Relaxed structures from a DFT study of S on W's site in free-standing monolayer 2H-WS2

They can include metastable forms and reference structures, such as a clean host or a free molecule. Learned potentials proposed many of the starting structures, and made any amorphous part.

A slab (S73W35, charge -1, net moment 1 μB), relaxed in rev-vdW-DF2:
108
Lattice="19.0394 0 0 -9.5197 16.4886 0 0 0 19" pbc="T T F"
S 3.173 1.832 7.929
S 6.353 1.835 7.926
S 9.524 1.833 7.926
S 12.693 1.831 7.927
S 15.866 1.816 7.938
S -0.032 1.929 7.911
S -1.591 4.625 7.913
S 1.595 4.622 7.918
S 4.766 4.584 7.926
S 7.938 4.583 7.926
S 11.111 4.582 7.926
S 14.283 4.582 7.928
S -3.174 7.34 7.922
S 0 7.346 7.923
S 3.176 7.339 7.924
S 6.349 7.331 7.926
S 9.523 7.331 7.926
S 12.695 7.329 7.926
S -4.751 10.07 7.922
S -1.584 10.078 7.922
S 1.583 10.078 7.922
S 4.751 10.073 7.922
S 7.932 10.077 7.927
S 11.11 10.078 7.928
S -6.31 12.799 7.913
S -3.158 12.816 7.923
S 0 12.82 7.922
S 3.158 12.816 7.921
S 6.32 12.806 7.926
S 9.505 12.831 7.936
S -7.867 15.498 7.913
S 7.872 15.538 7.933
S -4.72 15.559 7.917
S -1.576 15.569 7.924
S 1.579 15.567 7.922
S 4.73 15.559 7.926
W 6.365 -0.001 9.5
W 9.522 -0.001 9.5
S 0.657 0.379 9.499
W 11.108 2.75 9.5
W 14.281 2.745 9.501
W -1.625 2.816 9.501
W 1.581 2.822 9.5
W 4.769 2.753 9.5
W 7.938 2.75 9.5
W -3.172 5.518 9.501
W 0.004 5.522 9.501
W 3.182 5.513 9.501
W 6.351 5.499 9.5
W 9.524 5.499 9.5
W 12.697 5.498 9.501
W -4.756 8.247 9.501
W 4.76 8.247 9.5
W 7.935 8.245 9.5
W 11.11 8.246 9.501
W -1.588 8.253 9.501
W 1.586 8.253 9.501
W -6.327 10.983 9.501
W -3.166 10.987 9.501
W -0.001 10.992 9.5
W 3.164 10.988 9.5
W 6.33 10.979 9.5
W 9.518 10.995 9.5
W -7.895 13.674 9.501
W -4.736 13.731 9.501
W -1.579 13.736 9.5
W 1.578 13.735 9.5
W 4.734 13.726 9.5
W 7.898 13.741 9.5
W -6.285 16.446 9.5
W 3.153 16.481 9.5
W 6.329 16.456 9.5
S 3.174 1.832 11.071
S 6.353 1.835 11.075
S 9.524 1.833 11.075
S 12.693 1.831 11.074
S 15.866 1.815 11.064
S -0.031 1.927 11.089
S -1.591 4.625 11.089
S 1.595 4.621 11.084
S 4.766 4.583 11.075
S 7.938 4.583 11.075
S 11.11 4.582 11.075
S 14.283 4.582 11.074
S -3.174 7.34 11.079
S 0.001 7.346 11.079
S 3.176 7.339 11.077
S 6.349 7.331 11.075
S 9.523 7.331 11.075
S 12.695 7.329 11.076
S -4.75 10.07 11.079
S -1.584 10.078 11.079
S 1.583 10.079 11.079
S 4.751 10.073 11.079
S 7.932 10.077 11.074
S 11.11 10.078 11.073
S -6.31 12.799 11.088
S -3.158 12.816 11.078
S 0 12.82 11.079
S 3.158 12.816 11.08
S 6.321 12.806 11.074
S 9.505 12.831 11.064
S -7.868 15.499 11.087
S 7.874 15.538 11.066
S -4.72 15.559 11.084
S -1.576 15.569 11.077
S 1.579 15.566 11.079
S 4.731 15.559 11.075

A slab (S163W80, charge -1, net moment 1 μB), relaxed in r2SCAN+rVV10:
243
Lattice="28.5298 0 0 -14.2649 24.7075 0 0 0 19" pbc="T T F"
S 3.177 1.834 7.94
S 6.35 1.834 7.938
S 9.518 1.832 7.937
S 12.684 1.831 7.937
S 15.85 1.83 7.937
S 19.017 1.828 7.938
S 22.185 1.827 7.94
S -0.028 1.926 7.927
S -1.589 4.627 7.927
S 1.596 4.622 7.932
S 4.763 4.582 7.938
S 7.932 4.58 7.937
S 11.101 4.578 7.937
S 14.269 4.577 7.937
S 17.437 4.576 7.938
S 20.606 4.576 7.938
S 23.777 4.578 7.94
S -3.174 7.342 7.936
S 0.001 7.348 7.936
S 3.177 7.34 7.937
S 6.346 7.327 7.937
S 9.515 7.324 7.937
S 12.684 7.323 7.937
S 15.853 7.322 7.937
S 19.022 7.322 7.938
S 22.19 7.324 7.938
S -4.756 10.075 7.936
S -1.586 10.08 7.937
S 1.587 10.079 7.936
S 4.758 10.074 7.937
S 7.928 10.069 7.937
S 11.098 10.068 7.937
S 14.268 10.068 7.937
S 17.437 10.067 7.937
S 20.606 10.068 7.937
S -6.338 12.812 7.936
S -3.17 12.816 7.936
S -0.001 12.817 7.936
S 3.169 12.815 7.936
S 6.339 12.812 7.937
S 9.51 12.812 7.937
S 12.681 12.813 7.938
S 15.852 12.812 7.938
S 19.022 12.811 7.937
S -7.918 15.551 7.936
S -4.751 15.555 7.936
S -1.585 15.557 7.936
S 1.581 15.556 7.936
S 4.748 15.553 7.936
S 7.917 15.551 7.936
S 11.092 15.555 7.938
S 14.266 15.558 7.938
S 17.438 15.556 7.938
S -9.494 18.288 7.936
S -6.328 18.295 7.935
S -3.165 18.298 7.936
S -0.002 18.299 7.936
S 3.161 18.297 7.936
S 6.324 18.292 7.936
S 9.49 18.288 7.935
S 12.674 18.299 7.939
S 15.854 18.302 7.94
S -11.053 21.019 7.927
S -7.901 21.035 7.936
S -4.743 21.042 7.936
S -1.582 21.044 7.936
S 1.579 21.043 7.936
S 4.739 21.038 7.936
S 7.897 21.031 7.934
S 11.057 21.02 7.939
S -12.614 23.722 7.928
S 12.604 23.749 7.945
S -9.464 23.779 7.931
S -6.32 23.789 7.937
S -3.161 23.791 7.937
S 0 23.791 7.937
S 3.161 23.788 7.936
S 6.318 23.782 7.935
S 9.467 23.773 7.939
S 25.359 1.809 7.953
S 14.247 21.056 7.952
W 6.366 -0.001 9.5
W 9.523 0.001 9.5
W 12.684 0 9.5
W 15.846 -0.001 9.5
S 0.669 0.386 9.499
W 7.934 2.749 9.5
W 11.101 2.748 9.5
W 14.268 2.747 9.5
W 17.434 2.745 9.5
W 20.602 2.745 9.5
W 23.774 2.741 9.5
W -1.62 2.816 9.5
W 1.583 2.821 9.5
W 4.769 2.753 9.5
W -3.172 5.519 9.5
W 0.005 5.525 9.5
W 3.182 5.513 9.5
W 6.348 5.497 9.5
W 9.516 5.494 9.5
W 12.685 5.493 9.5
W 15.853 5.492 9.5
W 19.021 5.492 9.5
W 22.191 5.493 9.5
W -4.759 8.248 9.5
W 4.763 8.247 9.5
W 7.93 8.24 9.5
W 11.099 8.239 9.5
W 14.268 8.238 9.5
W 17.437 8.237 9.5
W 20.606 8.238 9.5
W -1.588 8.255 9.5
W 1.589 8.255 9.5
W -6.34 10.985 9.5
W -3.171 10.99 9.5
W 0.001 10.991 9.5
W 3.172 10.988 9.5
W 6.342 10.985 9.5
W 9.512 10.983 9.5
W 12.683 10.983 9.5
W 15.852 10.982 9.5
W 19.022 10.982 9.5
W -7.922 13.724 9.5
W -4.753 13.727 9.5
W -1.585 13.729 9.5
W 1.583 13.729 9.5
W 4.752 13.726 9.5
W 7.922 13.724 9.5
W 11.094 13.726 9.5
W 14.267 13.727 9.5
W 17.438 13.726 9.5
W -9.5 16.464 9.5
W -6.333 16.466 9.5
W -3.168 16.47 9.5
W -0.002 16.471 9.5
W 3.164 16.468 9.5
W 6.33 16.465 9.5
W 9.499 16.463 9.5
W 12.678 16.469 9.5
W 15.853 16.471 9.5
W -11.071 19.202 9.5
W -7.91 19.205 9.5
W -4.746 19.212 9.5
W -1.584 19.214 9.5
W 1.579 19.213 9.5
W 4.741 19.209 9.5
W 7.904 19.204 9.5
W 11.069 19.196 9.5
W 14.261 19.218 9.5
W -12.637 21.896 9.5
W 9.473 21.941 9.5
W -9.478 21.95 9.5
W -6.322 21.956 9.5
W -3.163 21.96 9.5
W -0.002 21.96 9.5
W 3.159 21.957 9.5
W 6.318 21.951 9.5
W 12.632 21.957 9.499
W -11.03 24.667 9.5
W 4.742 24.702 9.5
W 7.894 24.696 9.5
W 11.067 24.667 9.5
S 25.359 1.809 11.047
S 14.246 21.056 11.048
S 3.177 1.834 11.06
S 6.35 1.834 11.062
S 9.518 1.832 11.062
S 12.684 1.831 11.062
S 15.85 1.83 11.062
S 19.017 1.828 11.062
S 22.185 1.827 11.06
S -0.028 1.924 11.072
S -1.589 4.627 11.073
S 1.596 4.622 11.068
S 4.764 4.582 11.062
S 7.932 4.58 11.062
S 11.101 4.578 11.062
S 14.269 4.577 11.062
S 17.437 4.576 11.062
S 20.606 4.576 11.061
S 23.777 4.578 11.06
S -3.174 7.342 11.064
S 0.002 7.348 11.064
S 3.177 7.34 11.063
S 6.346 7.327 11.062
S 9.515 7.324 11.062
S 12.684 7.323 11.062
S 15.853 7.322 11.062
S 19.022 7.322 11.062
S 22.19 7.324 11.062
S -4.756 10.075 11.063
S -1.586 10.08 11.063
S 1.587 10.079 11.064
S 4.758 10.074 11.063
S 7.928 10.069 11.062
S 11.098 10.068 11.062
S 14.268 10.068 11.062
S 17.437 10.067 11.062
S 20.606 10.068 11.062
S -6.338 12.812 11.063
S -3.17 12.816 11.064
S -0.001 12.817 11.064
S 3.169 12.815 11.063
S 6.339 12.812 11.063
S 9.51 12.812 11.062
S 12.681 12.813 11.062
S 15.852 12.812 11.062
S 19.022 12.811 11.062
S -7.918 15.551 11.063
S -4.751 15.555 11.064
S -1.585 15.557 11.064
S 1.581 15.556 11.064
S 4.748 15.553 11.063
S 7.917 15.551 11.063
S 11.092 15.555 11.062
S 14.266 15.558 11.061
S 17.438 15.556 11.062
S -9.494 18.288 11.064
S -6.328 18.295 11.064
S -3.165 18.298 11.064
S -0.002 18.299 11.064
S 3.161 18.297 11.064
S 6.324 18.292 11.064
S 9.49 18.288 11.064
S 12.674 18.299 11.06
S 15.854 18.302 11.06
S -11.053 21.019 11.073
S -7.901 21.035 11.064
S -4.743 21.042 11.064
S -1.582 21.044 11.063
S 1.579 21.043 11.063
S 4.739 21.038 11.064
S 7.897 21.031 11.066
S 11.057 21.02 11.06
S -12.614 23.722 11.071
S 12.605 23.749 11.053
S -9.465 23.779 11.069
S -6.32 23.789 11.063
S -3.161 23.791 11.063
S 0 23.791 11.063
S 3.161 23.788 11.063
S 6.318 23.782 11.064
S 9.467 23.773 11.061

A slab (S73W35, charge -2), relaxed in rev-vdW-DF2:
108
Lattice="19.0394 0 0 -9.5197 16.4886 0 0 0 19" pbc="T T F"
S 3.161 1.825 7.93
S 6.346 1.832 7.926
S 9.522 1.832 7.926
S 12.695 1.831 7.928
S 15.864 1.815 7.936
S -0.039 1.911 7.904
S -1.59 4.622 7.901
S 1.589 4.616 7.918
S 4.76 4.58 7.926
S 7.936 4.582 7.926
S 11.111 4.581 7.927
S 14.286 4.584 7.927
S -3.172 7.339 7.923
S -0.001 7.344 7.922
S 3.173 7.338 7.924
S 6.347 7.33 7.926
S 9.523 7.332 7.927
S 12.697 7.33 7.926
S -4.75 10.072 7.923
S -1.583 10.079 7.921
S 1.583 10.079 7.922
S 4.753 10.076 7.923
S 7.933 10.079 7.928
S 11.112 10.08 7.928
S -6.312 12.801 7.901
S -3.161 12.816 7.922
S 0 12.82 7.922
S 3.159 12.816 7.92
S 6.33 12.819 7.929
S 9.504 12.83 7.936
S -7.885 15.499 7.904
S 7.878 15.54 7.909
S -4.729 15.557 7.918
S -1.578 15.568 7.924
S 1.583 15.567 7.923
S 4.747 15.561 7.929
S 0.635 0.365 9.5
W 4.76 2.748 9.499
W 7.934 2.748 9.5
W 11.107 2.748 9.5
W 14.284 2.747 9.5
W -1.627 2.825 9.5
W 1.566 2.813 9.498
W -3.162 5.516 9.5
W -0.004 5.519 9.499
W 3.177 5.51 9.499
W 6.347 5.497 9.5
W 9.523 5.498 9.5
W 12.698 5.5 9.5
W -4.755 8.247 9.5
W 4.759 8.247 9.5
W 7.933 8.244 9.5
W 11.112 8.247 9.5
W -1.587 8.254 9.5
W 1.584 8.253 9.5
W -6.324 10.992 9.5
W -3.165 10.988 9.5
W -0.001 10.992 9.5
W 3.164 10.989 9.5
W 6.331 10.987 9.5
W 9.521 10.996 9.5
W -7.887 13.666 9.5
W -4.743 13.726 9.5
W -1.581 13.734 9.5
W 1.579 13.734 9.5
W 4.736 13.727 9.5
W 7.916 13.741 9.5
W -6.301 16.438 9.499
W -3.16 16.485 9.5
W 0.002 16.486 9.5
W 3.161 16.478 9.5
W 6.339 16.473 9.5
S 3.161 1.825 11.068
S 6.346 1.832 11.073
S 9.521 1.832 11.074
S 12.695 1.831 11.072
S 15.865 1.815 11.064
S -0.038 1.909 11.093
S -1.589 4.622 11.098
S 1.589 4.615 11.08
S 4.76 4.579 11.073
S 7.935 4.581 11.073
S 11.111 4.581 11.073
S 14.286 4.584 11.073
S -3.172 7.339 11.077
S -0.001 7.343 11.077
S 3.173 7.338 11.075
S 6.347 7.33 11.074
S 9.523 7.332 11.073
S 12.697 7.33 11.075
S -4.75 10.072 11.077
S -1.583 10.078 11.079
S 1.583 10.078 11.078
S 4.753 10.076 11.077
S 7.933 10.078 11.072
S 11.112 10.08 11.073
S -6.312 12.801 11.099
S -3.161 12.816 11.078
S 0 12.82 11.078
S 3.159 12.816 11.081
S 6.33 12.819 11.071
S 9.504 12.83 11.064
S -7.886 15.501 11.093
S 7.879 15.541 11.091
S -4.729 15.557 11.081
S -1.578 15.568 11.075
S 1.583 15.567 11.077
S 4.747 15.561 11.071

A slab (S163W80, charge -2), relaxed in r2SCAN+rVV10:
243
Lattice="28.5298 0 0 -14.2649 24.7075 0 0 0 19" pbc="T T F"
S 3.164 1.827 7.941
S 6.343 1.83 7.938
S 9.514 1.83 7.938
S 12.682 1.83 7.938
S 15.85 1.829 7.938
S 19.019 1.827 7.939
S 22.189 1.826 7.941
S -0.033 1.908 7.92
S -1.588 4.622 7.916
S 1.589 4.615 7.933
S 4.756 4.578 7.938
S 7.927 4.577 7.938
S 11.097 4.576 7.938
S 14.268 4.576 7.938
S 17.438 4.575 7.939
S 20.609 4.575 7.939
S 23.781 4.58 7.94
S -3.172 7.34 7.937
S -0.001 7.345 7.936
S 3.172 7.337 7.937
S 6.342 7.324 7.938
S 9.512 7.322 7.938
S 12.682 7.322 7.938
S 15.853 7.322 7.938
S 19.023 7.322 7.938
S 22.192 7.324 7.938
S -4.755 10.075 7.936
S -1.586 10.08 7.937
S 1.585 10.078 7.936
S 4.756 10.072 7.937
S 7.926 10.068 7.938
S 11.097 10.068 7.938
S 14.267 10.068 7.938
S 17.437 10.067 7.938
S 20.607 10.068 7.938
S -6.337 12.813 7.937
S -3.169 12.817 7.936
S -0.001 12.817 7.936
S 3.168 12.815 7.937
S 6.338 12.812 7.937
S 9.509 12.812 7.938
S 12.681 12.814 7.939
S 15.852 12.814 7.938
S 19.023 12.812 7.938
S -7.917 15.552 7.936
S -4.75 15.555 7.936
S -1.584 15.557 7.936
S 1.582 15.556 7.936
S 4.748 15.554 7.937
S 7.918 15.553 7.937
S 11.092 15.558 7.939
S 14.267 15.56 7.939
S 17.44 15.558 7.939
S -9.495 18.291 7.937
S -6.328 18.295 7.936
S -3.165 18.298 7.936
S -0.002 18.299 7.936
S 3.161 18.297 7.936
S 6.326 18.294 7.936
S 9.494 18.294 7.936
S 12.676 18.302 7.941
S 15.857 18.305 7.941
S -11.056 21.021 7.916
S -7.905 21.034 7.937
S -4.744 21.041 7.936
S -1.583 21.044 7.937
S 1.579 21.043 7.937
S 4.741 21.039 7.936
S 7.902 21.034 7.934
S 11.07 21.033 7.943
S -12.63 23.724 7.92
S -9.474 23.776 7.933
S -6.325 23.787 7.937
S -3.164 23.79 7.937
S 0 23.79 7.937
S 3.163 23.788 7.937
S 6.326 23.782 7.936
S 9.486 23.777 7.942
S 12.613 23.753 7.924
S 25.357 1.811 7.951
S 14.247 21.054 7.951
W 9.519 -0.001 9.5
W 12.682 -0.001 9.5
S 0.646 0.372 9.5
W 4.76 2.748 9.499
W 7.928 2.746 9.5
W 11.097 2.746 9.5
W 14.266 2.745 9.5
W 17.435 2.744 9.5
W 20.603 2.744 9.5
W 23.778 2.743 9.5
W -1.624 2.824 9.5
W 1.567 2.811 9.498
W -3.161 5.515 9.5
W -0.003 5.52 9.499
W 3.176 5.51 9.499
W 6.342 5.493 9.5
W 9.512 5.492 9.5
W 12.682 5.491 9.5
W 15.852 5.491 9.5
W 19.023 5.491 9.5
W 22.194 5.494 9.5
W -4.756 8.248 9.5
W 4.758 8.244 9.5
W 7.926 8.238 9.5
W 11.097 8.238 9.5
W 14.268 8.237 9.5
W 17.438 8.237 9.5
W 20.607 8.239 9.5
W -1.587 8.256 9.5
W 1.586 8.254 9.5
W -6.338 10.986 9.5
W -3.17 10.991 9.5
W 0 10.992 9.5
W 3.17 10.988 9.5
W 6.34 10.984 9.5
W 9.51 10.983 9.5
W 12.682 10.983 9.5
W 15.852 10.983 9.5
W 19.023 10.983 9.5
W -7.92 13.726 9.5
W -4.752 13.728 9.5
W -1.585 13.73 9.5
W 1.583 13.729 9.5
W 4.751 13.726 9.5
W 7.921 13.725 9.5
W 11.093 13.727 9.5
W 14.267 13.729 9.5
W 17.439 13.727 9.5
W -9.497 16.466 9.5
W -6.332 16.467 9.5
W -3.167 16.47 9.5
W -0.002 16.471 9.5
W 3.164 16.469 9.5
W 6.33 16.466 9.5
W 9.5 16.467 9.5
W 12.678 16.471 9.5
W 15.855 16.474 9.5
W -11.069 19.213 9.5
W -7.909 19.205 9.5
W -4.746 19.212 9.5
W -1.584 19.214 9.5
W 1.579 19.213 9.5
W 4.742 19.21 9.5
W 7.906 19.206 9.5
W 11.072 19.205 9.5
W 14.265 19.22 9.5
W -12.632 21.888 9.5
W -9.487 21.945 9.5
W 9.479 21.944 9.5
W -6.324 21.954 9.5
W -3.164 21.959 9.5
W -0.002 21.959 9.5
W 3.16 21.956 9.5
W 6.321 21.951 9.5
W 12.654 21.958 9.5
W -11.047 24.659 9.499
W -7.906 24.703 9.5
W 1.582 24.705 9.5
W 4.746 24.701 9.5
W 7.904 24.694 9.5
W 11.079 24.686 9.5
S 25.358 1.811 11.049
S 14.247 21.054 11.049
S 3.164 1.827 11.057
S 6.342 1.83 11.06
S 9.513 1.83 11.062
S 12.682 1.83 11.062
S 15.85 1.829 11.062
S 19.019 1.827 11.061
S 22.189 1.827 11.059
S -0.033 1.906 11.077
S -1.587 4.622 11.084
S 1.589 4.615 11.066
S 4.756 4.577 11.06
S 7.927 4.577 11.061
S 11.097 4.576 11.062
S 14.268 4.576 11.062
S 17.438 4.575 11.061
S 20.609 4.575 11.061
S 23.781 4.58 11.06
S -3.171 7.34 11.064
S -0.001 7.344 11.063
S 3.172 7.337 11.062
S 6.342 7.323 11.062
S 9.512 7.322 11.062
S 12.682 7.322 11.062
S 15.853 7.322 11.062
S 19.023 7.322 11.062
S 22.192 7.324 11.062
S -4.755 10.075 11.064
S -1.586 10.08 11.063
S 1.585 10.078 11.064
S 4.756 10.072 11.063
S 7.926 10.068 11.062
S 11.097 10.068 11.062
S 14.267 10.068 11.062
S 17.437 10.067 11.062
S 20.607 10.068 11.062
S -6.337 12.813 11.063
S -3.169 12.817 11.064
S -0.001 12.817 11.064
S 3.168 12.815 11.063
S 6.338 12.812 11.063
S 9.509 12.812 11.062
S 12.681 12.814 11.061
S 15.852 12.814 11.062
S 19.023 12.812 11.062
S -7.917 15.552 11.064
S -4.75 15.555 11.064
S -1.584 15.557 11.064
S 1.582 15.556 11.064
S 4.748 15.554 11.064
S 7.918 15.553 11.063
S 11.092 15.558 11.061
S 14.267 15.56 11.061
S 17.44 15.558 11.061
S -9.495 18.291 11.064
S -6.328 18.295 11.065
S -3.165 18.298 11.064
S -0.002 18.299 11.064
S 3.161 18.297 11.064
S 6.326 18.294 11.064
S 9.494 18.294 11.064
S 12.676 18.302 11.059
S 15.857 18.305 11.06
S -11.056 21.022 11.084
S -7.905 21.035 11.063
S -4.745 21.041 11.064
S -1.583 21.044 11.063
S 1.579 21.043 11.064
S 4.741 21.039 11.064
S 7.901 21.033 11.066
S 11.07 21.033 11.058
S -12.631 23.726 11.077
S -9.475 23.776 11.066
S -6.325 23.787 11.062
S -3.164 23.79 11.063
S 0 23.79 11.063
S 3.163 23.788 11.063
S 6.325 23.782 11.064
S 9.486 23.778 11.058
S 12.614 23.754 11.076
